Relaxed structures: Fm-3m PbS(100) on I-42d CdSnP2(100)

4 cells of PbS(100) on 1 of CdSnP2(100), with [001] along [010]; the film is strained by −0.5% and −2.7% in the plane and +0.7% along its normal. The learned potential PET-MAD placed the film on the substrate, for up to three pairs of terminations. DFT then relaxed up to 6 Å on each side of the interface, with the rest of the substrate held and the rest of the film rigid, and the same atoms of each slab alone.

The strained slab of Fm-3m PbS(100) alone (32 Pb and 32 S atoms), relaxed in r2SCAN+rVV10:
64
Lattice="5.9115 0 0 0 11.5636 0 0 0 34.56" pbc="T T F"
Pb 4.498 1.635 6.827
Pb 1.544 4.529 6.825
Pb 4.503 7.418 6.824
Pb 1.544 10.312 6.825
S 1.556 1.642 6.899
S 4.514 4.531 6.899
S 1.552 7.422 6.9
S 4.517 10.313 6.898
S 4.511 1.641 9.626
S 1.556 4.532 9.626
S 4.51 7.422 9.625
S 1.556 10.312 9.626
Pb 1.552 1.642 9.685
Pb 4.51 4.533 9.686
Pb 1.552 7.424 9.686
Pb 4.51 10.316 9.685
S 1.549 1.644 12.793
Pb 4.505 1.644 12.793
Pb 1.549 4.535 12.793
S 4.505 4.535 12.793
S 1.549 7.426 12.793
Pb 4.505 7.426 12.793
Pb 1.549 10.317 12.793
S 4.505 10.317 12.793
Pb 1.549 1.644 15.785
S 4.505 1.644 15.785
S 1.549 4.535 15.785
Pb 4.505 4.535 15.785
Pb 1.549 7.426 15.785
S 4.505 7.426 15.785
S 1.549 10.317 15.785
Pb 4.505 10.317 15.785
S 1.549 1.644 18.778
Pb 4.505 1.644 18.778
Pb 1.549 4.535 18.778
S 4.505 4.535 18.778
S 1.549 7.426 18.778
Pb 4.505 7.426 18.778
Pb 1.549 10.317 18.778
S 4.505 10.317 18.778
Pb 1.549 1.644 21.77
S 4.505 1.644 21.77
S 1.549 4.535 21.77
Pb 4.505 4.535 21.77
Pb 1.549 7.426 21.77
S 4.505 7.426 21.77
S 1.549 10.317 21.77
Pb 4.505 10.317 21.77
S 1.554 1.64 24.935
Pb 4.508 1.643 24.877
Pb 1.552 4.533 24.877
S 4.51 4.531 24.935
S 1.554 7.422 24.935
Pb 4.508 7.424 24.877
Pb 1.552 10.315 24.877
S 4.51 10.313 24.935
Pb 1.547 1.638 27.736
S 4.511 1.64 27.664
S 1.556 4.531 27.664
Pb 4.503 4.529 27.736
Pb 1.547 7.419 27.736
S 4.511 7.422 27.664
S 1.556 10.313 27.664
Pb 4.503 10.31 27.736
